Relaxed surfaces of MgIn2As4K2Cs2 (Pbcm)

Miller indices refer to the conventional cell with roughly a = 14.3 Å, b = 15.1 Å, c = 6.7 Å. A slab's termination, or an adsorbate's site, needn't be the most stable one. Unless it was free, the lattice is the bulk crystal's, which may come from another functional.

A (110) slab (16 As, 8 Cs, 8 In, 8 K and 4 Mg atoms), relaxed in r2SCAN+rVV10:
44
Lattice="6.6591 0 0 0 20.8313 0 0 0 30.5547" pbc="T T F"
Cs 1.665 5.806 8.317
As 4.994 6.115 9.536
K 4.994 9.156 10.704
Cs 4.994 18.361 11.138
Cs 4.994 2.618 11.201
As 1.665 3.996 11.608
In 3.342 6.023 11.59
In 6.646 6.023 11.59
As 1.665 8.275 11.712
As 1.665 19.048 12.323
K 1.665 11.366 13.011
K 1.665 1.305 13.478
As 4.994 6.133 13.831
Mg 0.001 8.268 13.873
Mg 3.329 8.268 13.873
As 4.994 10.42 13.894
Cs 1.665 15.708 14.316
In 0.013 19.004 14.384
In 3.317 19.004 14.384
As 4.994 0.394 14.511
As 4.994 16.963 14.496
K 1.665 5.158 14.753
K 4.994 3.472 15.801
As 1.665 8.236 16.044
As 1.665 12.498 16.059
In 3.342 10.458 16.171
In 6.646 10.458 16.171
Cs 4.994 13.753 16.239
Mg 3.33 0.362 16.682
Mg 6.658 0.362 16.682
As 1.665 2.497 16.724
As 1.665 19.042 16.661
K 4.994 7.326 17.077
K 4.994 18.095 17.544
As 4.994 10.414 18.232
As 4.994 0.356 18.843
As 4.994 4.634 18.947
In 0.013 2.607 18.965
In 3.317 2.607 18.965
Cs 1.665 6.012 19.353
Cs 1.665 11.1 19.417
K 1.665 20.306 19.851
As 1.665 2.515 21.019
Cs 4.994 2.825 22.237

A (110) slab (32 As, 16 Cs, 16 In, 16 K and 8 Mg atoms), relaxed in r2SCAN+rVV10:
88
Lattice="6.6591 0 0 0 20.8313 0 0 0 40.9534" pbc="T T F"
Cs 1.665 5.97 8.373
As 4.994 6.253 9.596
K 4.994 9.274 10.829
Cs 4.994 18.401 11.009
Cs 4.994 2.729 11.164
As 1.665 4.088 11.647
In 3.34 6.121 11.648
In 6.649 6.121 11.648
As 1.665 8.375 11.806
As 1.665 19.002 12.203
K 1.665 11.427 13.206
K 1.665 1.268 13.373
As 4.994 6.195 13.877
Mg 0.003 8.339 13.969
Mg 3.326 8.339 13.969
Cs 1.665 15.591 13.962
As 4.994 10.487 14.063
In 0.008 18.916 14.263
In 3.321 18.916 14.263
As 4.994 0.333 14.385
As 4.994 16.864 14.356
K 1.665 5.198 14.818
K 4.994 3.428 15.723
As 1.665 8.285 16.134
In 3.335 10.508 16.337
In 6.653 10.508 16.337
As 1.665 12.56 16.27
Mg 0.003 0.316 16.546
Mg 3.327 0.316 16.546
As 1.665 18.983 16.513
As 1.665 2.449 16.665
Cs 4.994 13.851 16.711
K 4.994 7.308 17.028
K 4.994 18.052 17.432
As 4.994 10.316 18.388
Cs 1.665 15.568 18.635
As 4.994 0.347 18.694
In 0.003 2.566 18.903
In 3.326 2.566 18.903
As 4.994 4.606 18.88
Cs 1.665 5.977 19.423
K 1.665 20.175 19.637
Cs 1.665 10.806 19.699
As 4.994 16 20.007
As 1.665 2.451 20.946
Cs 4.994 7.645 21.255
K 4.994 19.107 21.317
Cs 4.994 12.474 21.53
As 1.665 13.845 22.073
In 3.333 15.885 22.05
In 6.656 15.885 22.05
Cs 4.994 2.883 22.319
As 1.665 18.104 22.26
As 1.665 8.134 22.566
K 1.665 0.399 23.521
K 1.665 11.143 23.925
Cs 1.665 4.599 24.243
As 4.994 16.002 24.288
Mg 3.332 18.135 24.408
Mg 6.656 18.135 24.408
As 4.994 20.3 24.44
In 0.006 7.942 24.617
In 3.324 7.942 24.617
As 4.994 5.891 24.684
As 4.994 10.166 24.819
K 1.665 15.023 25.231
K 4.994 13.253 26.135
As 1.665 1.587 26.597
As 1.665 18.118 26.568
In 3.338 20.366 26.69
In 6.651 20.366 26.69
As 1.665 7.964 26.89
Cs 4.994 2.86 26.991
Mg 3.333 10.111 26.984
Mg 6.656 10.111 26.984
As 1.665 12.256 27.076
K 4.994 17.183 27.581
K 4.994 7.024 27.747
As 4.994 20.28 28.75
As 4.994 10.076 29.148
In 0.01 12.33 29.306
In 3.319 12.33 29.306
As 4.994 14.363 29.306
Cs 1.665 15.722 29.789
Cs 1.665 0.05 29.944
K 1.665 9.177 30.124
As 1.665 12.198 31.357
Cs 4.994 12.481 32.581

A (010) slab (16 As, 8 Cs, 8 In, 8 K and 4 Mg atoms), relaxed in r2SCAN+rVV10:
44
Lattice="6.6591 0 0 0 14.303 0 0 0 29.5999" pbc="T T F"
K 4.994 0.136 8.141
K 1.665 3.474 8.158
Cs 4.994 7.658 9.024
Cs 1.665 10.198 8.957
As 1.665 0.244 9.469
As 4.994 3.355 9.494
As 1.665 6.42 9.547
As 4.994 11.454 9.484
Mg 0.006 1.795 10.971
Mg 3.323 1.795 10.971
In 0.002 5.009 11.049
In 3.328 5.009 11.049
In 3.334 12.863 10.982
In 6.655 12.863 10.982
As 4.994 0.236 12.455
As 1.665 3.323 12.519
As 1.665 11.481 12.491
As 4.994 6.367 12.596
Cs 1.665 7.668 13.151
Cs 4.994 10.183 13.164
K 1.665 0.253 13.833
K 4.994 3.3 13.837
K 1.665 11.003 15.763
K 4.994 14.05 15.766
Cs 1.665 4.12 16.436
Cs 4.994 6.635 16.449
As 1.665 7.936 17.004
As 4.994 2.822 17.109
As 4.994 10.98 17.081
As 1.665 14.067 17.145
In 0.004 1.44 18.617
In 3.325 1.44 18.617
In 3.331 9.294 18.55
In 6.657 9.294 18.55
Mg 3.336 12.508 18.629
Mg 6.653 12.508 18.629
As 1.665 2.848 20.115
As 4.994 7.883 20.053
As 1.665 10.948 20.105
As 4.994 14.059 20.131
Cs 4.994 4.105 20.643
Cs 1.665 6.645 20.576
K 4.994 10.829 21.442
K 1.665 14.167 21.459

A (100) slab (16 As, 8 Cs, 8 In, 8 K and 4 Mg atoms), relaxed in r2SCAN+rVV10:
44
Lattice="6.6591 0 0 0 15.1449 0 0 0 31.7016" pbc="T T F"
Cs 1.665 1.771 8.122
Cs 4.994 5.802 8.122
As 4.994 2.286 9.313
As 1.665 5.286 9.313
In 0 3.786 10.726
In 3.33 3.786 10.726
Cs 4.994 9.286 11.838
Cs 1.665 13.431 11.838
K 4.994 0.882 12.318
K 1.665 6.691 12.318
As 1.665 2.255 12.372
As 4.994 5.318 12.372
As 1.665 9.873 13.156
As 4.994 12.844 13.156
Mg 0 3.786 13.905
Mg 3.33 3.786 13.905
In 0 11.359 14.562
In 3.33 11.359 14.562
K 1.665 0.923 15.485
As 4.994 2.315 15.456
As 1.665 5.258 15.456
K 4.994 6.649 15.485
K 1.665 8.495 16.217
As 4.994 9.887 16.246
As 1.665 12.83 16.246
K 4.994 14.222 16.217
In 0 3.786 17.139
In 3.33 3.786 17.139
Mg 0 11.359 17.796
Mg 3.33 11.359 17.796
As 1.665 2.301 18.546
As 4.994 5.272 18.546
As 1.665 9.827 19.33
As 4.994 12.89 19.33
K 4.994 8.454 19.383
K 1.665 14.263 19.383
Cs 4.994 1.714 19.864
Cs 1.665 5.859 19.864
In 0 11.359 20.975
In 3.33 11.359 20.975
As 4.994 9.859 22.388
As 1.665 12.859 22.388
Cs 1.665 9.343 23.579
Cs 4.994 13.374 23.579

A (221) slab (48 As, 24 Cs, 24 In, 24 K and 12 Mg atoms), relaxed in r2SCAN+rVV10:
132
Lattice="19.5435 0 0 9.0758 18.0103 0 0 0 28.3267" pbc="T T F"
K 18.182 2.406 8.27
K 18.284 11.385 8.288
Cs 21.665 5.967 8.395
Cs 11.364 15.234 8.44
Cs 4.511 1.657 8.475
Cs 23.891 10.858 8.522
K 13.767 2.07 8.656
K 13.604 10.957 8.773
In 18.451 7.862 9.083
In 27.722 17.033 9.113
As 1.16 0.551 9.234
As 20.569 9.271 9.155
Mg 23.087 16.407 9.234
Mg 13.723 7.355 9.265
As 15.933 8.777 9.531
In 9.254 7.646 9.648
In 18.591 16.612 9.562
As 25.195 17.933 9.572
As 18.372 5.341 9.749
As 8.152 14.507 9.748
As 20.907 17.673 9.945
As 11.598 8.692 10.008
As 16.295 17.562 10.149
As 23.156 14.001 10.234
As 13.777 4.946 10.259
As 6.987 8.659 10.272
As 9.203 5.035 10.438
As 18.552 13.996 10.375
As 13.978 13.665 10.595
As 4.668 4.659 10.685
In 16.174 6.292 10.841
In 25.502 15.436 10.869
In 6.787 6.136 11.141
In 16.126 15.075 11.077
Mg 20.889 15.19 11.118
Mg 11.518 6.194 11.153
K 20.795 11.632 11.448
K 11.361 2.619 11.536
K 7.074 2.558 11.623
Cs 10.735 12.312 11.607
Cs 20.981 3.378 11.686
K 16.317 11.421 11.692
Cs 23.292 8.234 11.904
Cs 13.111 17.344 11.945
Cs 16.929 2.839 12.195
Cs 6.753 12.07 12.176
K 23.08 17.682 12.529
K 13.752 8.619 12.556
Cs 19.261 7.845 12.724
Cs 9.016 16.876 12.686
K 18.575 17.494 12.931
In 13.882 4.995 13.013
K 9.123 8.503 12.974
In 23.227 14.047 12.992
Mg 18.555 13.921 13.141
Mg 9.183 4.989 13.181
In 13.895 13.796 13.233
In 4.553 4.827 13.323
As 16.079 6.359 13.502
As 25.361 15.51 13.54
As 11.51 6.235 13.877
As 23.044 11.566 13.904
As 20.828 15.251 13.85
As 13.689 2.584 14.038
As 16.259 15.059 13.968
As 6.902 6.131 14.068
As 18.572 11.427 14.259
As 11.784 14.975 14.289
As 9.214 2.499 14.358
As 21.973 5.992 14.422
As 13.963 11.323 14.449
As 4.645 2.307 14.476
As 19.655 2.048 14.787
As 9.395 11.2 14.825
In 20.92 12.731 15.003
In 11.578 3.763 15.093
Mg 16.29 12.57 15.145
Mg 6.918 3.638 15.186
In 2.246 3.511 15.334
In 11.591 12.564 15.313
K 6.898 0.064 15.396
K 16.35 9.056 15.353
Cs 16.457 0.682 15.64
Cs 6.212 9.714 15.602
K 11.722 8.94 15.771
K 11.47 17.887 15.798
Cs 8.544 14.72 16.132
Cs 18.72 5.488 16.15
Cs 12.362 0.214 16.381
Cs 21.725 9.325 16.423
K 9.156 6.137 16.634
Cs 24.036 14.181 16.641
Cs 14.738 5.247 16.72
K 18.399 15.001 16.704
K 14.113 14.939 16.791
K 4.678 5.926 16.878
Mg 4.584 2.369 17.209
In 9.347 2.484 17.249
Mg 13.955 11.364 17.174
In 18.686 11.423 17.186
In 19.514 2.123 17.457
In 9.299 11.267 17.486
As 20.805 12.899 17.641
As 11.496 3.894 17.732
As 16.27 12.523 17.889
As 6.921 3.562 17.952
As 2.318 3.557 18.093
As 18.487 8.9 18.055
As 11.697 12.613 18.067
As 18.255 18.006 18.178
As 13.875 8.866 18.319
As 13.642 17.896 18.382
As 17.322 3.051 18.579
As 7.102 12.217 18.577
In 16.22 9.912 18.679
In 6.882 0.947 18.765
As 9.54 8.782 18.796
As 9.355 17.636 18.755
Mg 2.386 1.152 19.093
Mg 11.75 10.204 19.061
As 24.313 17.007 19.092
In 17.295 0.526 19.213
As 4.904 8.287 19.172
In 7.022 9.697 19.244
K 11.87 6.601 19.554
K 11.707 15.488 19.671
Cs 21.126 6.7 19.804
Cs 14.109 2.325 19.887
Cs 23.351 11.591 19.931
Cs 20.962 15.902 19.852
K 7.19 6.174 20.038
K 26.834 15.152 20.057

A (201) slab (48 As, 24 Cs, 24 In, 24 K and 12 Mg atoms), relaxed in r2SCAN+rVV10:
132
Lattice="15.1449 0 0 0 19.5435 0 0 0 29.6039" pbc="T T F"
K 1.54 3.015 8.05
As 13.573 3.791 8.197
Cs 9.459 17.801 8.231
K 0.166 6.645 8.286
K 8.842 7.857 8.34
As 6.054 18.572 8.343
As 12.495 8.135 8.441
Cs 1.582 12.902 8.477
As 5.24 3.554 8.556
In 4.555 0.978 8.663
Cs 8.761 2.465 8.677
In 11.834 5.466 8.683
Cs 2.458 17.41 8.772
Mg 4.075 5.755 9.036
Mg 11.623 10.43 8.969
K 8.598 12.713 8.996
As 5.344 12.41 9.131
As 13.139 12.5 9.068
As 5.599 7.825 9.175
In 12.052 14.796 9.207
As 13.173 17.057 9.188
In 4.417 10.056 9.255
Cs 13.563 0.922 10.398
As 2.496 1.003 10.436
As 9.97 5.639 10.543
Cs 6.023 15.702 10.623
In 3.878 3.228 10.901
In 11.393 7.868 10.882
K 14.353 10.007 10.921
As 2.308 5.646 10.994
As 9.944 10.384 10.988
K 6.758 5.499 11.182
As 10.056 14.874 11.152
Mg 3.889 7.816 11.306
As 2.493 10.156 11.251
Mg 11.548 12.558 11.257
In 11.553 17.27 11.302
In 3.953 12.499 11.389
As 2.497 14.684 11.532
As 10.003 19.382 11.484
K 14.447 14.975 11.625
K 6.86 9.945 11.712
Cs 6.135 0.159 11.841
Cs 13.823 4.809 11.808
Cs 9.353 2.967 13.124
As 12.803 8.027 13.138
Cs 1.717 17.89 13.09
As 5.281 3.342 13.184
In 3.743 5.464 13.427
K 0.968 7.87 13.415
In 11.374 10.202 13.38
K 8.563 12.728 13.372
K 1.055 12.361 13.61
As 12.869 12.574 13.589
Mg 11.437 14.87 13.569
K 8.646 17.181 13.583
As 5.266 7.794 13.663
Mg 3.823 10.07 13.665
As 12.929 17.111 13.741
In 11.502 19.538 13.671
Cs 1.713 2.34 13.807
As 5.292 12.344 13.815
In 3.881 14.775 13.772
Cs 9.279 7.032 13.894
As 13.059 2.073 14.111
As 5.411 16.874 14.161
As 9.734 10.354 15.443
As 2.086 5.611 15.493
Cs 5.866 0.652 15.71
Cs 13.431 5.344 15.796
In 11.264 12.453 15.832
As 9.853 14.884 15.789
In 3.643 7.689 15.932
As 2.216 10.116 15.863
Mg 11.322 17.157 15.939
As 9.879 19.434 15.941
K 6.499 10.047 16.021
Mg 3.707 12.357 16.035
As 2.276 14.653 16.014
K 14.09 14.867 15.994
In 11.402 2.22 16.177
K 6.582 14.5 16.232
In 3.771 17.025 16.224
K 14.177 19.357 16.189
As 9.864 4.342 16.42
Cs 5.792 4.717 16.48
Cs 13.428 9.338 16.514
As 2.342 19.201 16.465
Cs 1.322 2.875 17.796
Cs 9.01 7.525 17.763
K 8.285 17.283 17.891
K 0.698 12.253 17.979
As 5.142 7.845 18.12
As 12.648 12.543 18.072
In 11.192 14.729 18.215
In 3.592 9.957 18.302
Mg 3.597 14.669 18.346
Mg 11.256 19.412 18.298
K 8.387 2.185 18.422
As 12.652 17.071 18.353
As 5.089 12.354 18.452
As 12.837 2.038 18.61
As 5.201 16.843 18.616
In 11.267 4.456 18.703
K 0.792 17.22 18.682
In 3.752 19.359 18.722
Cs 9.122 11.525 18.981
As 5.175 2.045 19.061
As 12.649 6.681 19.168
Cs 1.582 6.762 19.206
In 10.728 17.172 20.349
As 1.972 10.171 20.416
In 3.093 12.432 20.397
As 9.546 19.402 20.429
As 2.006 14.727 20.536
As 9.801 14.818 20.473
Mg 11.07 1.929 20.567
K 6.547 14.515 20.608
Mg 3.522 16.797 20.634
Cs 12.687 9.817 20.832
In 3.311 2.218 20.921
Cs 6.384 5.219 20.927
In 10.59 6.706 20.941
As 9.905 4.13 21.048
Cs 13.563 14.326 21.126
As 2.65 19.092 21.163
K 14.979 1.039 21.318
As 9.091 8.655 21.261
K 6.303 19.37 21.264
As 1.572 3.893 21.407
Cs 5.686 9.426 21.373
K 13.605 4.669 21.554

A (111) slab (32 As, 16 Cs, 16 In, 16 K and 8 Mg atoms), relaxed in r2SCAN+rVV10 with the first 44 atoms held:
88
Lattice="15.7772 0 0 2.8106 16.3038 0 0 0 29.5584" pbc="T T F"
K 15.287 11.653 12.24
As 0.873 0.048 12.25
K 6.43 3.426 12.428
As 10.64 8.032 12.421
As 13.431 4.804 12.533
In 17.53 14.564 12.547
Cs 2.508 8.68 12.557
Mg 8.511 6.364 12.666
In 10.246 14.459 12.808
K 9.693 1.069 13.124
As 8.286 12.726 13.112
Cs 1.103 3.64 13.798
K 11.098 11.01 13.837
Cs 4.287 0.009 13.946
In 11.472 5.854 13.946
As 2.278 12.352 13.906
As 15.311 15.664 13.85
As 6.407 7.445 14.019
As 9.235 4.204 14.145
Mg 13.206 13.949 14.088
In 4.187 5.75 14.208
Cs 14.62 7.982 14.395
Cs 5.692 11.214 15.163
In 16.125 13.446 15.351
As 11.077 14.991 15.414
Mg 7.106 5.247 15.47
As 13.905 11.751 15.54
Cs 13.215 2.883 15.612
In 8.84 13.342 15.612
As 5.001 3.532 15.708
As 2.257 6.843 15.653
K 9.214 8.186 15.721
Cs 3.432 15.555 15.761
K 7.808 1.823 16.434
As 12.026 6.47 16.447
In 10.066 4.736 16.75
Mg 11.8 12.832 16.892
In 2.782 4.632 17.011
Cs 2.026 10.515 17.001
As 6.881 14.391 17.025
As 9.671 11.163 17.137
K 13.882 15.77 17.13
As 0.851 2.844 17.308
K 5.025 7.543 17.319
Cs 4.836 5.262 8.324
As 9.444 9.607 8.467
In 7.206 8.563 8.911
Cs 8.979 13.129 9.516
K 12.356 10.445 9.654
As 11.251 0.71 9.769
As 4.938 9.057 9.933
Mg 9.796 7.618 9.999
Cs 16.184 5.509 10.075
As 7.807 5.907 10.114
In 11.842 15.922 10.214
K 10.539 3.872 10.67
As 14.881 8.715 10.733
As 6.786 0.213 11.266
Cs 4.886 13.019 11.278
K 13.923 1.611 11.39
In 5.599 6.951 11.414
In 13.043 7.146 11.355
Mg 14.46 15.103 11.394
As 12.44 13.39 11.507
As 3.685 5.145 11.7
K 7.759 9.794 12.009
K 12.553 9.402 17.549
As 16.627 14.05 17.858
As 7.872 5.805 18.052
In 14.713 12.245 18.144
K 3.579 1.281 18.168
Mg 5.852 4.092 18.164
In 7.269 12.05 18.203
As 10.715 2.679 18.293
Cs 15.426 6.177 18.281
As 5.431 10.481 18.826
K 9.773 15.324 18.888
In 8.47 3.273 19.345
As 12.505 13.288 19.444
Cs 4.128 13.687 19.483
As 15.374 10.139 19.626
Mg 10.516 11.578 19.56
As 6.25 2.182 19.79
K 7.956 8.751 19.904
Cs 11.332 6.067 20.043
In 13.106 10.632 20.647
As 10.868 9.589 21.092
Cs 15.475 13.934 21.234

A (011) slab (32 As, 16 Cs, 16 In, 16 K and 8 Mg atoms), relaxed in r2SCAN+rVV10 with the first 44 atoms held:
88
Lattice="14.303 0 0 0 16.5443 0 0 0 27.3973" pbc="T T F"
As 14.062 9.723 11.238
As 3.361 1.493 11.256
As 11.465 1.487 11.254
As 7.915 9.808 11.275
Cs 7.661 2.048 11.5
Cs 4.149 10.349 11.513
K 0.264 2.701 11.787
K 10.968 10.967 11.785
In 1.451 7.718 12.175
In 9.269 7.718 12.175
Mg 12.489 7.718 12.175
Mg 1.814 15.99 12.175
In 5.034 15.99 12.175
In 12.852 15.99 12.175
K 10.968 4.468 12.565
K 0.264 12.735 12.562
Cs 4.149 5.086 12.836
Cs 7.661 13.387 12.849
As 7.915 5.628 13.074
As 14.062 5.712 13.111
As 3.361 13.942 13.093
As 11.465 13.948 13.096
As 0.241 0.111 14.286
As 6.388 0.195 14.323
As 2.838 8.419 14.302
As 10.942 8.425 14.304
Cs 6.642 8.98 14.548
Cs 10.154 0.737 14.561
K 3.335 1.355 14.833
K 14.039 9.632 14.835
In 1.451 6.378 15.223
In 9.269 6.378 15.223
Mg 12.489 6.378 15.223
Mg 1.814 14.65 15.223
In 5.034 14.65 15.223
In 12.852 14.65 15.223
K 14.039 3.123 15.61
K 3.335 11.4 15.612
Cs 6.642 3.775 15.897
Cs 10.154 12.018 15.884
As 2.838 4.336 16.144
As 10.942 4.33 16.141
As 6.388 12.56 16.122
As 0.241 12.644 16.159
As 0.321 2.602 8.068
As 2.888 11.162 8.109
Cs 6.56 11.753 8.067
Cs 10.049 3.534 8.178
K 3.28 4.048 8.214
As 11.056 10.972 8.171
As 6.384 3.109 8.295
K 14.111 12.291 8.265
In 5.403 0.973 9.09
In 1.851 9.158 9.093
Mg 1.755 0.846 9.304
In 13.09 1.036 9.292
Mg 12.467 9.11 9.28
In 9.519 9.325 9.3
K 14.01 5.613 9.472
K 3.274 13.979 9.591
Cs 10.199 14.655 9.641
Cs 6.524 6.53 9.651
As 2.719 6.904 10.004
As 10.902 7.017 10.012
As 6.313 15.229 9.958
As 0.18 15.312 10.047
As 7.99 7.139 17.44
As 14.123 7.056 17.35
As 3.401 15.351 17.385
As 11.584 15.463 17.393
Cs 7.779 15.837 17.746
Cs 4.104 7.713 17.756
K 11.028 8.388 17.806
K 0.293 0.21 17.925
In 1.213 4.787 18.106
Mg 12.548 4.977 18.093
In 4.784 13.042 18.097
Mg 1.836 13.257 18.117
In 8.9 4.85 18.307
In 12.452 13.21 18.304
As 7.919 2.714 19.103
K 0.192 10.076 19.133
K 11.023 1.776 19.184
Cs 4.254 2.289 19.22
As 3.247 11.396 19.226
As 13.982 3.221 19.329
Cs 7.743 10.615 19.33
As 11.415 11.205 19.288

A (021) slab (48 As, 24 Cs, 24 In, 24 K and 12 Mg atoms), relaxed in r2SCAN+rVV10 with the first 44 atoms held:
132
Lattice="14.303 0 0 0 20.1679 0 0 0 30.1065" pbc="T T F"
K 10.968 5.315 13.191
K 3.335 15.399 13.191
As 0.241 0.641 13.514
As 14.062 10.725 13.514
As 6.388 0.71 13.575
Cs 4.149 5.821 13.636
As 7.915 10.794 13.575
Cs 10.154 15.905 13.636
In 1.451 8.53 13.801
In 9.269 8.53 13.801
Mg 12.489 8.53 13.801
Mg 1.814 18.614 13.801
In 5.034 18.614 13.801
In 12.852 18.614 13.801
Cs 10.154 1.154 13.966
As 7.915 6.266 14.027
Cs 4.149 11.238 13.966
As 6.388 16.35 14.027
As 14.062 6.335 14.088
As 0.241 16.419 14.088
K 3.335 1.661 14.412
K 10.968 11.745 14.412
K 14.039 3.111 15.687
K 0.264 13.195 15.687
As 2.838 8.556 16.041
As 10.942 8.561 16.045
As 3.361 18.644 16.045
As 11.465 18.639 16.041
Cs 6.642 3.646 16.157
Cs 7.661 13.73 16.157
In 1.451 6.331 16.301
In 9.269 6.331 16.301
Mg 12.489 6.331 16.301
Mg 1.814 16.415 16.301
In 5.034 16.415 16.301
In 12.852 16.415 16.301
Cs 6.642 9.016 16.445
Cs 7.661 19.1 16.445
As 2.838 4.107 16.562
As 10.942 4.102 16.558
As 3.361 14.185 16.558
As 11.465 14.191 16.562
K 14.039 9.551 16.916
K 0.264 19.635 16.916
K 10.955 9.702 8.23
K 3.348 19.786 8.23
As 0.333 4.907 8.423
As 13.97 14.991 8.423
Cs 10.034 0.202 8.593
Cs 4.269 10.286 8.593
As 6.425 5.406 8.819
As 7.878 15.49 8.819
In 5.609 3.085 8.864
Cs 10.003 5.562 8.863
In 8.694 13.169 8.864
Cs 4.3 15.646 8.863
As 6.34 0.632 8.978
As 7.963 10.716 8.978
As 0.202 0.647 9.096
Mg 1.734 2.843 9.067
In 13.111 3.04 9.116
As 14.101 10.731 9.096
Mg 12.569 12.927 9.067
In 1.192 13.124 9.116
K 3.294 5.958 9.343
K 11.009 16.042 9.343
K 14.092 7.486 10.478
K 0.211 17.57 10.478
As 11.309 2.785 10.936
As 2.994 12.869 10.936
As 3.398 2.848 11.061
Cs 6.659 8.099 11.147
As 10.905 12.932 11.061
Cs 7.644 18.183 11.147
Mg 1.813 0.626 11.324
In 12.845 0.596 11.283
In 5.033 0.703 11.278
In 1.458 10.68 11.283
Mg 12.49 10.71 11.324
In 9.27 10.787 11.278
As 10.939 8.491 11.538
As 3.364 18.575 11.538
As 2.855 8.481 11.556
As 11.448 18.565 11.556
Cs 7.684 3.417 11.762
Cs 6.619 13.501 11.762
K 0.353 3.839 12.131
K 13.949 13.923 12.131
K 11.024 1.007 17.927
K 3.279 11.091 17.927
Cs 4.161 1.265 18.333
Cs 10.142 11.349 18.333
As 14.079 6.353 18.541
As 0.224 16.437 18.541
As 7.857 6.387 18.578
As 6.446 16.471 18.578
Mg 12.535 4.137 18.745
Mg 1.768 14.221 18.745
In 9.252 4.156 18.804
In 5.051 14.24 18.804
In 1.476 4.06 18.859
In 12.827 14.144 18.859
As 14.116 1.984 19.002
As 0.187 12.068 19.002
As 7.787 1.898 19.096
Cs 3.967 6.99 19.083
As 6.515 11.982 19.096
Cs 10.336 17.074 19.083
K 10.915 7.299 19.512
K 3.388 17.383 19.512
K 0.037 9.111 20.715
K 14.266 19.194 20.715
In 9.581 1.694 20.947
In 4.722 11.778 20.947
Mg 12.481 1.94 20.994
As 10.914 4.112 20.989
Mg 1.822 12.024 20.994
As 3.389 14.196 20.989
As 2.754 4.373 21.184
As 11.549 14.457 21.184
Cs 6.471 4.381 21.42
Cs 7.582 9.181 21.362
Cs 7.832 14.465 21.42
Cs 6.721 19.265 21.362
In 2.481 1.907 21.547
As 3.171 9.878 21.501
In 11.822 11.99 21.547
As 11.132 19.962 21.501
As 11.205 9.654 21.671
As 3.098 19.738 21.671
K 13.992 5.316 21.902
K 0.311 15.4 21.902
